Relaxed crystal structures

KAgBi2O4 (C2/m), relaxed in r2SCAN:
{"group": "C2/m", "cell": {"a": 14.057, "b": 3.475, "c": 6.522, "beta": 97.39}, "sites": [["K", "2a", 0, 0, 0], ["Ag", "2d", 0, 0.5, 0.5], ["Bi", "4i", 0.2085, 0, 0.7721], ["O", "4i", 0.1919, 0, 0.0897], ["O", "4i", 0.4012, 0, 0.2409]]}

AgBiO2 (C2/c), relaxed in r2SCAN:
{"group": "C2/c", "cell": {"a": 13.309, "b": 4.539, "c": 5.755, "beta": 118.42}, "sites": [["Ag", "4c", 0.25, 0.75, 0.5], ["Bi", "4e", 0, 0.2853, 0.25], ["O", "8f", 0.103, 0.5886, 0.1835]]}

KBiO2 (P2/c), relaxed in r2SCAN:
{"group": "P2/c", "cell": {"a": 7.485, "b": 4.047, "c": 6.061, "beta": 125.28}, "sites": [["K", "2f", 0.5, 0.194, 0.25], ["Bi", "2e", 0, 0.3042, 0.25], ["O", "4g", 0.2113, 0.625, 0.2232]]}

AgBiO2 (C2/c), relaxed in r2SCAN:
{"group": "C2/c", "cell": {"a": 12.801, "b": 4.529, "c": 5.758, "beta": 113.66}, "sites": [["Ag", "4c", 0.25, 0.75, 0.5], ["Bi", "4e", 0, 0.285, 0.25], ["O", "8f", 0.1028, 0.411, 0.0216]]}

AgBiO2 (C2/m), relaxed in r2SCAN:
{"group": "C2/m", "cell": {"a": 12.486, "b": 3.522, "c": 6.771, "beta": 82.75}, "sites": [["Ag", "2a", 0, 0, 0], ["Ag", "2d", 0, 0.5, 0.5], ["Bi", "4i", 0.2541, 0, 0.2359], ["O", "4i", 0.165, 0, 0.987], ["O", "4i", 0.3427, 0, 0.6374]]}

KAgBi2O4 (C2/m), relaxed in r2SCAN:
{"group": "C2/m", "cell": {"a": 12.534, "b": 3.413, "c": 7.191, "beta": 85.53}, "sites": [["Ag", "2a", 0, 0, 0], ["K", "2c", 0, 0, 0.5], ["Bi", "4i", 0.2473, 0, 0.2283], ["O", "4i", 0.1641, 0, -0.017], ["O", "4i", 0.3529, 0, 0.6635]]}

KAgBi2O4 (P-1), relaxed in r2SCAN:
{"group": "P-1", "cell": {"a": 6.173, "b": 3.959, "c": 6.135, "alpha": 98.34, "beta": 93.59, "gamma": 101.72}, "sites": [["Ag", "1d", 0.5, 0, 0], ["K", "1h", 0.5, 0.5, 0.5], ["Bi", "2i", -0.0084, 0.7786, 0.2441], ["O", "2i", 0.2234, 0.1633, 0.1225], ["O", "2i", 0.1868, 0.8882, 0.5711]]}
